Relaxed point defects in CoPAs (P21/c)

Each is one defect in a periodic cell, named by the atoms that it adds and removes. Nearby atoms may have rearranged, and its site needn't be the most stable one. Unless it was free, the lattice is the bulk crystal's, which may come from another functional.

One Co vacancy (As24Co23P24, charge -1), relaxed in r2SCAN:
71
Lattice="1.025 0 10.4349 8.0574 -5.6781 -5.2987 8.0574 5.6781 -5.2987" pbc="T T T"
As 14.994 0.76 -9.621
P 10.813 0.761 -7.045
Co 12.835 -0.051 -6.842
Co 10.203 -2.845 -6.451
Co 10.193 2.772 -6.413
P 12.224 -2.068 -6.25
As 14.996 -0.732 -6.117
As 9.289 -0.713 -6.048
As 12.577 0.726 -4.604
P 9.631 -3.525 -4.483
P 9.625 2.072 -4.402
Co 11.669 -2.754 -4.255
Co 11.665 2.888 -4.246
Co 14.745 0.049 -3.817
Co 9 0.057 -3.797
P 11.036 -0.752 -3.619
As 8.124 -2.089 -3.427
As 8.069 3.527 -3.401
P 8.359 -4.93 -1.993
As 11.35 -3.575 -2.036
As 11.378 2.131 -1.998
As 5.653 -3.552 -1.924
As 5.678 2.115 -1.942
P 14.231 0.75 -1.8
P 8.463 0.751 -1.783
P 2.776 0.783 -1.735
Co 10.498 -0.054 -1.61
Co 4.795 -0.049 -1.57
Co 16.298 -0.049 -1.531
Co 7.809 -2.905 -1.19
Co 7.82 2.748 -1.148
P 9.85 -2.088 -1.01
P 9.828 3.609 -1.026
P 4.158 -2.076 -0.943
As 12.661 -0.729 -0.853
As 6.93 -0.738 -0.785
As 1.401 -0.744 -0.572
As 10.215 0.732 0.628
As 4.472 0.725 0.666
P 7.295 -3.606 0.833
P 7.287 2.07 0.849
P 13.009 2.079 0.786
Co 9.316 -2.788 0.992
Co 9.327 2.901 1.015
Co 12.379 0.052 1.385
P 2.819 -0.746 1.519
Co 6.642 0.046 1.457
P 8.679 -0.762 1.621
P 14.408 -0.776 1.596
As 11.48 -2.113 1.746
P 8.72 4.928 1.679
As 5.757 -2.121 1.831
As 5.786 3.563 1.844
As 11.479 3.563 1.781
As 9.065 -3.558 3.265
As 9.042 2.126 3.259
P 6.1 0.747 3.459
Co 2.366 -0.051 3.613
Co 8.147 -0.056 3.633
Co 5.496 -2.905 4.081
Co 5.474 2.774 4.064
P 7.521 -2.089 4.257
P 7.525 3.591 4.289
As 4.549 -0.728 4.429
As 2.142 0.716 5.883
As 7.857 0.721 5.871
P 4.919 2.07 6.064
Co 6.976 -2.775 6.275
Co 6.947 2.857 6.252
Co 4.291 0.051 6.693
P 6.329 -0.762 6.863

One Co vacancy (As24Co23P24, charge -3), relaxed in r2SCAN:
71
Lattice="1.025 0 10.4349 8.0574 -5.6781 -5.2987 8.0574 5.6781 -5.2987" pbc="T T T"
As 15.044 0.748 -9.555
P 10.806 0.762 -7.056
Co 12.805 -0.056 -6.861
Co 10.204 -2.843 -6.457
Co 10.196 2.775 -6.42
P 12.218 -2.066 -6.252
As 14.98 -0.728 -6.171
As 9.282 -0.713 -6.058
As 12.53 0.733 -4.63
P 9.649 -3.533 -4.48
P 9.615 2.075 -4.409
Co 11.672 -2.75 -4.25
Co 11.654 2.89 -4.247
Co 14.661 0.052 -3.978
Co 8.988 0.059 -3.808
P 11.029 -0.747 -3.626
As 8.126 -2.095 -3.435
As 8.065 3.529 -3.407
P 8.347 -4.923 -2.034
As 11.354 -3.57 -2.022
As 11.391 2.132 -1.991
As 5.647 -3.557 -1.922
P 14.334 0.708 -1.858
As 5.676 2.116 -1.933
P 8.469 0.753 -1.786
P 2.787 0.782 -1.732
Co 10.504 -0.051 -1.611
Co 4.803 -0.048 -1.565
Co 16.408 -0.054 -1.343
Co 7.812 -2.899 -1.211
Co 7.823 2.751 -1.166
P 9.851 -2.092 -0.997
P 9.826 3.613 -1.009
P 4.16 -2.08 -0.942
As 12.696 -0.704 -0.882
As 6.939 -0.74 -0.79
As 1.433 -0.737 -0.538
As 10.209 0.736 0.632
As 4.477 0.723 0.673
P 7.28 -3.63 0.803
P 7.284 2.079 0.84
P 13.006 2.082 0.767
Co 9.312 -2.801 1.011
Co 9.312 2.91 1.036
Co 12.378 0.053 1.364
P 2.805 -0.739 1.516
Co 6.642 0.045 1.451
P 8.677 -0.77 1.626
P 14.41 -0.777 1.602
As 11.476 -2.116 1.734
As 5.755 -2.136 1.817
As 5.786 3.584 1.816
As 11.469 3.566 1.769
P 8.635 4.964 1.77
As 9.074 -3.58 3.304
As 9.037 2.138 3.278
P 6.101 0.753 3.45
Co 8.142 -0.057 3.636
Co 2.364 -0.047 3.632
Co 5.516 -2.914 4.064
Co 5.48 2.786 4.05
P 7.528 -2.098 4.267
P 7.547 3.615 4.328
As 4.554 -0.73 4.422
As 2.114 0.691 5.917
As 7.847 0.714 5.872
P 4.914 2.073 6.051
Co 6.972 -2.782 6.294
Co 6.943 2.845 6.272
Co 4.288 0.052 6.691
P 6.323 -0.77 6.865

One Co vacancy (As24Co23P24, charge -2, atomic moments summing to 1 μB), loosely relaxed in r2SCAN:
71
Lattice="1.025 0 10.4349 8.0574 -5.6781 -5.2987 8.0574 5.6781 -5.2987" pbc="T T T"
As 15.021 0.756 -9.589
P 10.809 0.762 -7.053
Co 12.823 -0.052 -6.852
Co 10.201 -2.842 -6.455
Co 10.191 2.774 -6.418
P 12.22 -2.066 -6.25
As 9.288 -0.714 -6.054
As 14.987 -0.728 -6.136
As 12.56 0.732 -4.616
P 9.644 -3.527 -4.478
P 9.622 2.07 -4.404
Co 11.679 -2.75 -4.251
Co 11.659 2.892 -4.248
Co 14.715 0.05 -3.882
Co 8.996 0.057 -3.804
P 11.04 -0.748 -3.623
As 8.129 -2.089 -3.433
As 8.068 3.522 -3.407
P 8.352 -4.927 -1.996
As 11.348 -3.573 -2.032
As 11.382 2.136 -1.996
As 5.649 -3.555 -1.922
As 5.676 2.116 -1.937
P 14.265 0.733 -1.818
P 8.464 0.752 -1.786
P 2.778 0.78 -1.73
Co 4.798 -0.048 -1.567
Co 10.502 -0.049 -1.613
Co 16.333 -0.049 -1.465
Co 7.809 -2.905 -1.202
Co 7.82 2.75 -1.16
P 9.848 -2.088 -1.007
P 9.825 3.614 -1.021
P 4.157 -2.077 -0.945
As 12.673 -0.722 -0.863
As 6.933 -0.74 -0.788
As 1.412 -0.742 -0.554
As 10.216 0.733 0.629
As 4.474 0.725 0.669
P 7.292 -3.612 0.823
P 7.285 2.075 0.843
P 13.01 2.08 0.781
Co 9.317 -2.789 1.002
Co 9.323 2.904 1.024
Co 12.382 0.05 1.377
P 2.806 -0.737 1.506
Co 6.643 0.046 1.454
P 8.681 -0.763 1.624
P 14.411 -0.777 1.594
As 11.481 -2.116 1.743
P 8.691 4.939 1.716
As 5.756 -2.126 1.827
As 5.79 3.572 1.838
As 11.476 3.563 1.776
As 9.071 -3.565 3.273
As 9.036 2.128 3.267
P 6.098 0.746 3.454
Co 8.144 -0.058 3.635
Co 2.362 -0.046 3.625
Co 5.504 -2.909 4.078
Co 5.473 2.774 4.059
P 7.525 -2.094 4.263
P 7.527 3.594 4.302
As 4.55 -0.73 4.426
As 2.132 0.708 5.9
As 7.853 0.716 5.871
P 4.919 2.068 6.06
Co 6.977 -2.779 6.286
Co 6.948 2.848 6.261
Co 4.289 0.051 6.694
P 6.325 -0.764 6.864

One As vacancy (As23Co24P24, charge -1, atomic moments summing to 1.8 μB), relaxed in r2SCAN:
71
Lattice="1.025 0 10.4349 8.0574 -5.6781 -5.2987 8.0574 5.6781 -5.2987" pbc="T T T"
P 10.79 0.744 -7.042
Co 12.83 -0.051 -6.859
Co 10.167 -2.903 -6.412
Co 10.16 2.776 -6.426
P 12.193 -2.074 -6.251
As 14.99 -0.723 -6.096
As 9.264 -0.738 -6.021
As 12.567 0.731 -4.621
P 9.65 -3.601 -4.42
P 9.64 2.096 -4.42
Co 11.668 -2.78 -4.244
Co 11.665 2.897 -4.241
Co 14.709 0.05 -3.847
Co 9.042 0.12 -3.8
P 11.048 -0.75 -3.617
As 8.105 3.56 -3.411
As 11.361 -3.545 -2.002
As 11.379 2.124 -1.994
As 5.674 -3.555 -1.943
As 5.659 2.124 -1.941
P 8.457 -4.906 -1.793
P 8.454 0.775 -1.795
P 14.168 0.762 -1.84
Co 16.201 -0.05 -1.666
P 2.739 0.761 -1.74
Co 4.771 -0.043 -1.552
Co 10.48 -0.045 -1.632
Co 7.821 2.79 -1.171
Co 7.762 -2.932 -1.141
P 9.771 -2.09 -1.089
P 4.139 -2.076 -0.95
P 9.852 3.608 -1.001
As 12.625 -0.736 -0.851
As 1.215 -0.723 -0.753
As 6.931 -0.748 -0.844
As 10.207 0.718 0.618
As 15.928 0.749 0.578
As 4.501 0.73 0.683
P 7.285 -3.604 0.833
P 7.289 2.076 0.831
P 12.994 2.075 0.778
Co 9.324 -2.787 1.01
Co 9.32 2.899 1.003
Co 12.358 0.043 1.389
Co 6.655 0.051 1.434
Co 0.952 0.064 1.494
P 8.681 -0.771 1.623
P 14.403 -0.75 1.563
P 8.685 4.923 1.626
P 2.981 -0.757 1.683
As 5.77 -2.115 1.832
As 11.476 -2.126 1.762
As 5.772 3.557 1.836
As 11.48 3.566 1.768
As 9.025 2.115 3.24
As 9.029 -3.549 3.253
P 6.115 0.757 3.444
Co 8.145 -0.052 3.635
Co 2.432 -0.05 3.683
Co 5.462 -2.897 4.062
Co 5.479 2.778 4.067
P 7.509 3.602 4.245
P 7.54 -2.085 4.325
As 4.593 -0.729 4.448
As 2.159 0.739 5.924
As 7.883 0.725 5.883
P 4.948 2.079 6.073
Co 6.925 -2.81 6.288
Co 6.984 2.901 6.253
Co 4.322 0.054 6.685
P 6.375 -0.767 6.896

One As vacancy (As23Co24P24, charge -3, atomic moments summing to 1.7 μB), relaxed in r2SCAN:
71
Lattice="1.025 0 10.4349 8.0574 -5.6781 -5.2987 8.0574 5.6781 -5.2987" pbc="T T T"
P 10.788 0.746 -7.036
Co 12.834 -0.047 -6.863
Co 10.174 -2.909 -6.409
Co 10.169 2.795 -6.432
P 12.194 -2.076 -6.254
As 14.992 -0.726 -6.104
As 9.261 -0.755 -6
As 12.563 0.739 -4.622
P 9.607 -3.523 -4.361
P 9.65 2.113 -4.415
Co 11.689 -2.777 -4.253
Co 11.678 2.923 -4.251
Co 14.711 0.049 -3.85
Co 9.047 0.128 -3.807
P 11.033 -0.751 -3.63
As 8.116 3.582 -3.425
As 11.364 -3.552 -2.008
As 5.688 -3.546 -1.963
As 11.371 2.118 -2.009
As 5.664 2.12 -1.947
P 8.461 -4.909 -1.802
P 8.448 0.756 -1.811
P 14.167 0.761 -1.843
Co 16.202 -0.051 -1.663
P 2.745 0.762 -1.735
Co 10.477 -0.057 -1.629
Co 4.78 -0.047 -1.552
Co 7.816 2.777 -1.174
Co 7.771 -2.941 -1.13
P 9.775 -2.104 -1.085
P 4.146 -2.073 -0.955
P 9.849 3.599 -1.008
As 12.626 -0.738 -0.854
As 6.939 -0.755 -0.837
As 1.219 -0.712 -0.741
As 10.207 0.716 0.616
As 15.92 0.777 0.579
As 4.503 0.734 0.678
P 7.287 -3.6 0.84
P 7.29 2.073 0.831
P 12.983 2.076 0.765
Co 9.326 -2.791 1.022
Co 9.315 2.897 1.007
Co 6.656 0.048 1.436
Co 12.349 0.044 1.39
Co 0.95 0.075 1.485
P 8.687 -0.773 1.631
P 14.401 -0.745 1.556
P 8.685 4.923 1.628
P 2.97 -0.741 1.675
As 5.774 -2.118 1.833
As 11.48 -2.127 1.769
As 5.776 3.555 1.835
As 11.474 3.561 1.765
As 9.033 2.115 3.249
As 9.03 -3.549 3.262
P 6.119 0.748 3.449
Co 8.149 -0.055 3.634
Co 2.436 -0.051 3.69
Co 5.45 -2.904 4.039
Co 5.483 2.775 4.065
P 7.547 -2.091 4.347
P 7.513 3.599 4.251
As 4.594 -0.736 4.451
As 2.161 0.736 5.926
As 7.882 0.699 5.899
P 4.945 2.076 6.074
Co 6.878 -2.821 6.277
Co 6.982 2.897 6.253
Co 4.313 0.052 6.687
P 6.371 -0.791 6.885

One As vacancy (As23Co24P24, charge -2, atomic moments summing to 0.8 μB), loosely relaxed in r2SCAN:
71
Lattice="1.025 0 10.4349 8.0574 -5.6781 -5.2987 8.0574 5.6781 -5.2987" pbc="T T T"
P 10.792 0.745 -7.044
Co 12.834 -0.046 -6.863
Co 10.17 -2.905 -6.407
Co 10.16 2.779 -6.43
P 12.193 -2.072 -6.254
As 14.991 -0.722 -6.098
As 9.264 -0.743 -6.017
As 12.569 0.735 -4.628
P 9.64 -3.577 -4.396
P 9.639 2.099 -4.422
Co 11.679 -2.78 -4.249
Co 11.663 2.899 -4.244
Co 14.708 0.048 -3.848
Co 9.046 0.123 -3.803
P 11.05 -0.749 -3.621
As 8.106 3.566 -3.413
As 11.364 -3.55 -2.005
As 5.695 -3.544 -1.964
As 11.37 2.123 -1.999
As 5.66 2.122 -1.943
P 8.459 -4.905 -1.794
P 8.451 0.769 -1.798
P 14.165 0.764 -1.842
Co 16.2 -0.048 -1.664
P 2.743 0.76 -1.737
Co 10.479 -0.048 -1.636
Co 4.776 -0.047 -1.547
Co 7.818 2.787 -1.171
Co 7.773 -2.942 -1.124
P 9.771 -2.098 -1.091
P 4.144 -2.08 -0.951
P 9.85 3.608 -1.001
As 12.624 -0.737 -0.851
As 6.935 -0.76 -0.84
As 1.214 -0.718 -0.749
As 10.205 0.717 0.616
As 15.92 0.777 0.579
As 4.501 0.726 0.682
P 7.29 -3.604 0.836
P 7.287 2.074 0.831
P 12.989 2.08 0.768
Co 9.331 -2.787 1.022
Co 9.314 2.901 1.004
Co 6.654 0.049 1.436
Co 12.353 0.045 1.388
Co 0.954 0.066 1.489
P 8.682 -0.772 1.626
P 14.404 -0.743 1.558
P 8.685 4.927 1.628
P 2.975 -0.754 1.686
As 5.772 -2.118 1.827
As 11.483 -2.125 1.764
As 5.774 3.555 1.839
As 11.474 3.565 1.763
As 9.025 2.116 3.241
As 9.028 -3.544 3.259
P 6.117 0.752 3.447
Co 8.148 -0.051 3.635
Co 2.434 -0.052 3.691
Co 5.443 -2.902 4.039
Co 5.482 2.776 4.069
P 7.51 3.605 4.247
P 7.542 -2.086 4.344
As 4.593 -0.732 4.453
As 2.165 0.739 5.928
As 7.88 0.719 5.887
P 4.948 2.076 6.075
Co 6.885 -2.816 6.276
Co 6.986 2.902 6.252
Co 4.322 0.053 6.688
P 6.38 -0.791 6.897

One As vacancy (As23Co24P24, charge -4, atomic moments summing to 0.9 μB), relaxed in r2SCAN:
71
Lattice="1.025 0 10.4349 8.0574 -5.6781 -5.2987 8.0574 5.6781 -5.2987" pbc="T T T"
P 10.791 0.746 -7.038
Co 12.835 -0.045 -6.862
Co 10.184 -2.913 -6.418
Co 10.165 2.794 -6.434
P 12.196 -2.079 -6.257
As 14.995 -0.724 -6.106
As 9.269 -0.759 -6.006
As 12.565 0.742 -4.624
P 9.57 -3.484 -4.363
P 9.652 2.116 -4.416
Co 11.69 -2.777 -4.256
Co 11.678 2.928 -4.251
Co 14.708 0.049 -3.849
Co 9.048 0.128 -3.81
P 11.034 -0.752 -3.632
As 8.12 3.582 -3.42
As 5.703 -3.54 -1.969
As 11.353 -3.548 -2.011
As 11.368 2.119 -2.012
As 5.667 2.116 -1.947
P 8.454 -4.894 -1.806
P 8.449 0.752 -1.811
P 14.168 0.76 -1.842
Co 16.205 -0.051 -1.659
P 2.749 0.76 -1.738
Co 10.478 -0.058 -1.628
Co 4.784 -0.051 -1.546
Co 7.819 2.774 -1.177
Co 7.764 -2.952 -1.107
P 9.759 -2.109 -1.092
P 4.149 -2.078 -0.957
P 9.848 3.598 -1.006
As 12.626 -0.74 -0.854
As 6.944 -0.77 -0.838
As 1.222 -0.707 -0.74
As 10.207 0.711 0.617
As 15.924 0.782 0.583
As 4.502 0.736 0.679
P 7.292 -3.602 0.841
P 7.289 2.072 0.827
P 12.978 2.077 0.761
Co 9.337 -2.793 1.044
Co 9.316 2.896 1.011
Co 6.656 0.047 1.438
Co 12.352 0.044 1.386
Co 0.949 0.074 1.487
P 8.687 -0.778 1.635
P 14.404 -0.743 1.558
P 8.682 4.924 1.629
P 2.964 -0.736 1.673
As 5.776 -2.122 1.833
As 11.491 -2.129 1.764
As 5.776 3.555 1.831
As 11.474 3.561 1.764
As 9.034 -3.549 3.273
As 9.03 2.114 3.253
P 6.117 0.748 3.445
Co 8.15 -0.058 3.638
Co 2.432 -0.049 3.691
Co 5.445 -2.904 4.03
Co 5.478 2.772 4.056
P 7.512 3.596 4.254
P 7.541 -2.093 4.35
As 4.592 -0.735 4.451
As 2.16 0.737 5.926
As 7.883 0.697 5.901
P 4.95 2.079 6.071
Co 6.865 -2.823 6.275
Co 6.989 2.897 6.259
Co 4.316 0.052 6.682
P 6.37 -0.795 6.887

One As vacancy (As23Co24P24, charge +2, atomic moments summing to 0.9 μB), relaxed in r2SCAN:
71
Lattice="1.025 0 10.4349 8.0574 -5.6781 -5.2987 8.0574 5.6781 -5.2987" pbc="T T T"
P 10.793 0.75 -7.047
Co 12.827 -0.051 -6.856
Co 10.143 -2.897 -6.412
Co 10.164 2.778 -6.432
P 12.188 -2.062 -6.246
As 14.979 -0.732 -6.098
As 9.255 -0.719 -6.028
As 12.571 0.732 -4.617
P 9.825 -3.798 -4.538
P 9.641 2.108 -4.427
Co 11.645 -2.776 -4.224
Co 11.675 2.895 -4.237
Co 9.051 0.144 -3.8
Co 14.711 0.052 -3.85
P 11.049 -0.74 -3.606
As 8.098 3.565 -3.417
As 11.359 -3.549 -1.981
As 11.38 2.122 -1.981
As 5.677 -3.565 -1.928
As 5.648 2.124 -1.929
P 8.456 -4.916 -1.759
P 2.734 0.754 -1.76
P 8.457 0.785 -1.795
P 14.167 0.761 -1.841
Co 16.198 -0.053 -1.662
Co 4.761 -0.038 -1.551
Co 10.476 -0.046 -1.625
Co 7.813 2.795 -1.176
Co 7.761 -2.925 -1.127
P 4.135 -2.07 -0.951
P 9.806 -2.073 -1.031
P 9.848 3.608 -1
As 12.627 -0.735 -0.857
As 1.203 -0.743 -0.779
As 6.926 -0.74 -0.85
As 10.208 0.731 0.625
As 15.91 0.744 0.569
As 4.511 0.721 0.692
P 7.288 -3.609 0.847
P 7.292 2.078 0.829
P 12.983 2.072 0.773
Co 9.322 -2.777 1.011
Co 9.317 2.901 1.004
Co 12.361 0.047 1.384
Co 6.657 0.06 1.433
Co 0.944 0.086 1.494
P 8.684 -0.761 1.629
P 14.397 -0.758 1.569
P 8.681 4.918 1.624
P 2.994 -0.77 1.703
As 5.765 -2.099 1.817
As 11.48 -2.117 1.765
As 5.769 3.561 1.838
As 11.471 3.57 1.755
As 9.026 2.115 3.24
As 9.016 -3.555 3.259
P 6.119 0.768 3.449
Co 8.142 -0.048 3.638
Co 2.429 -0.05 3.687
Co 5.47 -2.893 4.07
Co 5.476 2.785 4.067
P 7.506 3.603 4.242
P 7.513 -2.076 4.288
As 4.591 -0.726 4.431
As 2.148 0.741 5.934
As 7.889 0.729 5.89
P 4.952 2.076 6.073
Co 6.918 -2.805 6.286
Co 6.977 2.901 6.252
Co 4.315 0.057 6.674
P 6.364 -0.766 6.9

One P vacancy (As24Co24P23, charge -1), relaxed in r2SCAN:
71
Lattice="1.025 0 10.4349 8.0574 -5.6781 -5.2987 8.0574 5.6781 -5.2987" pbc="T T T"
P 10.801 0.763 -7.038
Co 12.83 -0.045 -6.854
Co 10.14 -2.844 -6.584
Co 10.169 2.786 -6.418
P 12.15 -2.084 -6.198
As 9.27 -0.74 -6.074
As 14.966 -0.739 -6.081
As 12.563 0.734 -4.614
P 9.645 2.065 -4.415
Co 11.801 -2.733 -4.163
Co 11.667 2.898 -4.239
Co 9.017 0.031 -3.816
Co 14.717 0.058 -3.844
P 11.061 -0.77 -3.6
As 8.213 -2.29 -3.493
As 8.107 3.529 -3.414
As 11.318 -3.555 -2.045
As 11.37 2.12 -1.996
As 5.674 -3.558 -1.94
As 5.64 2.135 -1.926
P 8.443 -4.932 -1.769
P 8.451 0.741 -1.807
P 14.167 0.765 -1.842
Co 16.198 -0.043 -1.656
P 2.746 0.802 -1.717
Co 4.775 -0.05 -1.555
Co 10.484 -0.046 -1.61
Co 7.811 -2.908 -1.162
Co 7.82 2.775 -1.17
P 9.842 -2.076 -1.001
P 9.851 3.603 -0.987
P 4.141 -2.073 -0.946
As 12.636 -0.732 -0.855
As 6.93 -0.746 -0.822
As 1.218 -0.706 -0.715
As 10.21 0.734 0.631
As 15.952 0.736 0.596
As 4.457 0.766 0.683
P 7.29 -3.593 0.849
P 7.294 2.069 0.83
P 13.001 2.087 0.779
Co 9.319 -2.77 1.009
Co 9.322 2.899 1.015
Co 6.638 0.053 1.431
Co 12.364 0.063 1.384
P 8.671 -0.754 1.624
P 14.398 -0.749 1.576
Co 0.908 -0.026 1.558
P 8.691 4.933 1.635
As 11.471 -2.105 1.714
P 2.96 -0.761 1.683
As 5.765 -2.112 1.836
As 11.48 3.57 1.78
As 5.807 3.568 1.851
As 9.028 -3.554 3.3
As 9.032 2.122 3.258
P 6.1 0.764 3.441
Co 8.136 -0.041 3.63
Co 2.414 -0.053 3.691
Co 5.467 -2.888 4.073
Co 5.475 2.78 4.065
P 7.497 -2.066 4.244
P 7.496 3.61 4.251
As 4.574 -0.719 4.451
As 2.16 0.741 5.933
As 7.874 0.713 5.885
P 4.95 2.07 6.063
Co 6.972 -2.775 6.249
Co 6.976 2.899 6.26
Co 4.31 0.054 6.697
P 6.352 -0.766 6.881

One P vacancy (As24Co24P23, charge -3), relaxed in r2SCAN:
71
Lattice="1.025 0 10.4349 8.0574 -5.6781 -5.2987 8.0574 5.6781 -5.2987" pbc="T T T"
P 10.797 0.761 -7.041
Co 12.826 -0.043 -6.853
Co 10.143 -2.852 -6.59
Co 10.162 2.786 -6.417
P 12.145 -2.088 -6.207
As 9.268 -0.751 -6.073
As 14.971 -0.737 -6.095
As 12.555 0.735 -4.614
P 9.651 2.071 -4.412
Co 11.783 -2.733 -4.171
Co 11.672 2.905 -4.234
Co 14.706 0.06 -3.859
Co 9.015 0.04 -3.819
P 11.049 -0.762 -3.603
As 8.269 -2.309 -3.525
As 8.109 3.544 -3.4
As 11.315 -3.55 -2.047
As 11.368 2.121 -1.989
As 5.667 -3.552 -1.95
As 5.639 2.129 -1.924
P 8.445 -4.928 -1.79
P 8.454 0.745 -1.814
P 14.175 0.761 -1.843
P 2.739 0.795 -1.72
Co 10.487 -0.048 -1.599
Co 16.196 -0.046 -1.646
Co 4.777 -0.051 -1.542
Co 7.8 -2.907 -1.166
Co 7.821 2.77 -1.178
P 9.822 -2.08 -1.006
P 9.847 3.595 -0.985
P 4.138 -2.073 -0.944
As 12.639 -0.732 -0.853
As 6.934 -0.743 -0.821
As 1.221 -0.703 -0.725
As 10.212 0.733 0.636
As 15.962 0.743 0.592
As 4.458 0.762 0.686
P 7.293 -3.592 0.841
P 7.294 2.074 0.825
P 13.005 2.089 0.782
Co 9.321 -2.774 1.026
Co 9.326 2.9 1.033
Co 6.64 0.057 1.436
Co 12.369 0.063 1.38
Co 0.919 -0.024 1.546
P 8.676 -0.755 1.632
P 14.406 -0.746 1.58
P 8.686 4.935 1.641
As 11.481 -2.106 1.714
P 2.956 -0.759 1.685
As 5.77 -2.116 1.836
As 5.799 3.571 1.841
As 11.486 3.571 1.783
As 9.025 -3.558 3.305
As 9.021 2.127 3.265
P 6.094 0.764 3.439
Co 8.13 -0.04 3.632
Co 2.42 -0.054 3.698
Co 5.46 2.778 4.05
Co 5.462 -2.892 4.071
P 7.5 -2.069 4.258
P 7.491 3.602 4.262
As 4.576 -0.719 4.454
As 2.158 0.739 5.936
As 7.873 0.711 5.893
P 4.955 2.077 6.06
Co 6.967 -2.776 6.254
Co 6.984 2.897 6.282
Co 4.315 0.055 6.687
P 6.354 -0.763 6.883

One P vacancy (As24Co24P23, charge -2, atomic moments summing to 0.9 μB), relaxed in r2SCAN:
71
Lattice="1.025 0 10.4349 8.0574 -5.6781 -5.2987 8.0574 5.6781 -5.2987" pbc="T T T"
P 10.799 0.763 -7.037
Co 12.829 -0.045 -6.856
Co 10.138 -2.848 -6.581
Co 10.166 2.789 -6.417
P 12.148 -2.086 -6.2
As 9.267 -0.742 -6.071
As 14.971 -0.742 -6.091
As 12.559 0.737 -4.615
P 9.642 2.068 -4.41
Co 11.795 -2.731 -4.162
Co 11.668 2.903 -4.237
Co 14.711 0.057 -3.855
Co 9.017 0.034 -3.818
P 11.057 -0.762 -3.601
As 8.253 -2.296 -3.519
As 8.099 3.534 -3.398
As 11.318 -3.554 -2.043
As 11.368 2.123 -1.992
As 5.674 -3.555 -1.946
As 5.638 2.133 -1.927
P 8.443 -4.93 -1.784
P 8.455 0.744 -1.814
P 14.172 0.764 -1.842
Co 16.193 -0.045 -1.655
P 2.74 0.795 -1.723
Co 4.774 -0.048 -1.553
Co 10.487 -0.046 -1.604
Co 7.81 -2.907 -1.163
Co 7.816 2.763 -1.168
P 9.834 -2.075 -1.005
P 9.843 3.597 -0.988
P 4.139 -2.072 -0.946
As 12.639 -0.729 -0.852
As 6.932 -0.744 -0.826
As 1.222 -0.696 -0.72
As 10.212 0.735 0.635
As 15.961 0.744 0.589
As 4.457 0.762 0.687
P 7.29 -3.593 0.843
P 7.294 2.07 0.833
P 13.005 2.086 0.781
Co 9.32 -2.771 1.015
Co 9.323 2.899 1.025
Co 6.637 0.054 1.433
Co 12.367 0.06 1.386
P 8.673 -0.753 1.627
P 14.406 -0.748 1.575
Co 0.912 -0.028 1.554
P 8.688 4.932 1.638
As 11.472 -2.106 1.717
P 2.954 -0.759 1.684
As 5.765 -2.115 1.835
As 5.805 3.568 1.85
As 11.483 3.568 1.781
As 9.026 -3.557 3.3
As 9.028 2.126 3.263
P 6.096 0.764 3.442
Co 8.131 -0.039 3.631
Co 2.419 -0.054 3.698
Co 5.464 -2.89 4.072
Co 5.471 2.782 4.062
P 7.497 -2.065 4.249
P 7.499 3.608 4.26
As 4.575 -0.72 4.45
As 2.159 0.737 5.937
As 7.877 0.714 5.89
P 4.948 2.07 6.063
Co 6.971 -2.777 6.249
Co 6.97 2.892 6.264
Co 4.315 0.052 6.691
P 6.357 -0.766 6.881

One interstitial Co atom (As24Co25P24, charge -1), relaxed in r2SCAN:
73
Lattice="1.025 0 10.4349 8.0574 -5.6781 -5.2987 8.0574 5.6781 -5.2987" pbc="T T T"
P 10.752 0.754 -7.056
Co 12.748 -0.051 -6.882
Co 10.128 -2.914 -6.437
Co 10.159 2.772 -6.421
P 12.146 -2.116 -6.261
As 14.618 -0.943 -6.052
As 9.255 -0.744 -6.049
As 12.536 0.721 -4.626
P 9.626 -3.604 -4.425
P 9.628 2.07 -4.423
Co 11.661 -2.798 -4.232
Co 11.671 2.876 -4.24
Co 8.99 0.045 -3.81
Co 14.693 0.035 -3.844
P 11.023 -0.78 -3.621
As 8.112 -2.119 -3.424
As 8.121 3.555 -3.429
As 11.388 -3.574 -1.996
As 5.623 2.089 -1.963
As 11.409 2.072 -2.023
As 5.656 -3.577 -1.943
P 8.558 -4.847 -1.829
P 8.457 0.739 -1.798
P 14.161 0.737 -1.842
P 2.745 0.742 -1.738
Co 10.5 -0.068 -1.617
Co 16.175 -0.05 -1.591
Co 4.777 -0.069 -1.548
Co 7.827 -2.891 -1.186
Co 7.769 2.726 -1.205
P 4.135 -2.097 -0.956
P 9.86 -2.085 -0.994
P 9.868 3.524 -1.004
As 12.638 -0.748 -0.853
As 6.928 -0.742 -0.792
As 1.232 -0.741 -0.726
Co 8.608 5.057 -0.288
As 10.204 0.729 0.632
As 15.926 0.73 0.607
As 4.5 0.712 0.678
P 7.288 -3.618 0.827
P 7.314 2.042 0.835
P 13.009 2.07 0.783
Co 9.315 -2.777 1.019
Co 9.339 2.884 1.072
Co 6.651 0.034 1.446
Co 12.354 0.046 1.374
Co 0.942 0.058 1.487
P 8.682 -0.759 1.635
P 14.383 -0.76 1.565
P 2.983 -0.777 1.668
As 5.772 -2.134 1.829
As 11.474 -2.117 1.768
As 5.772 3.519 1.824
As 11.515 3.558 1.786
P 8.767 4.911 1.808
As 8.996 -3.563 3.26
As 9.025 2.115 3.274
P 6.112 0.746 3.451
Co 2.532 -0.075 3.635
Co 8.138 -0.056 3.647
Co 5.475 -2.917 4.073
Co 5.479 2.77 4.072
P 7.495 -2.077 4.251
P 7.497 3.596 4.279
As 4.602 -0.747 4.459
As 7.868 0.724 5.881
As 2.176 0.754 6.012
P 4.944 2.071 6.075
Co 6.986 -2.79 6.259
Co 6.973 2.892 6.264
Co 4.34 0.041 6.687
P 6.35 -0.768 6.875
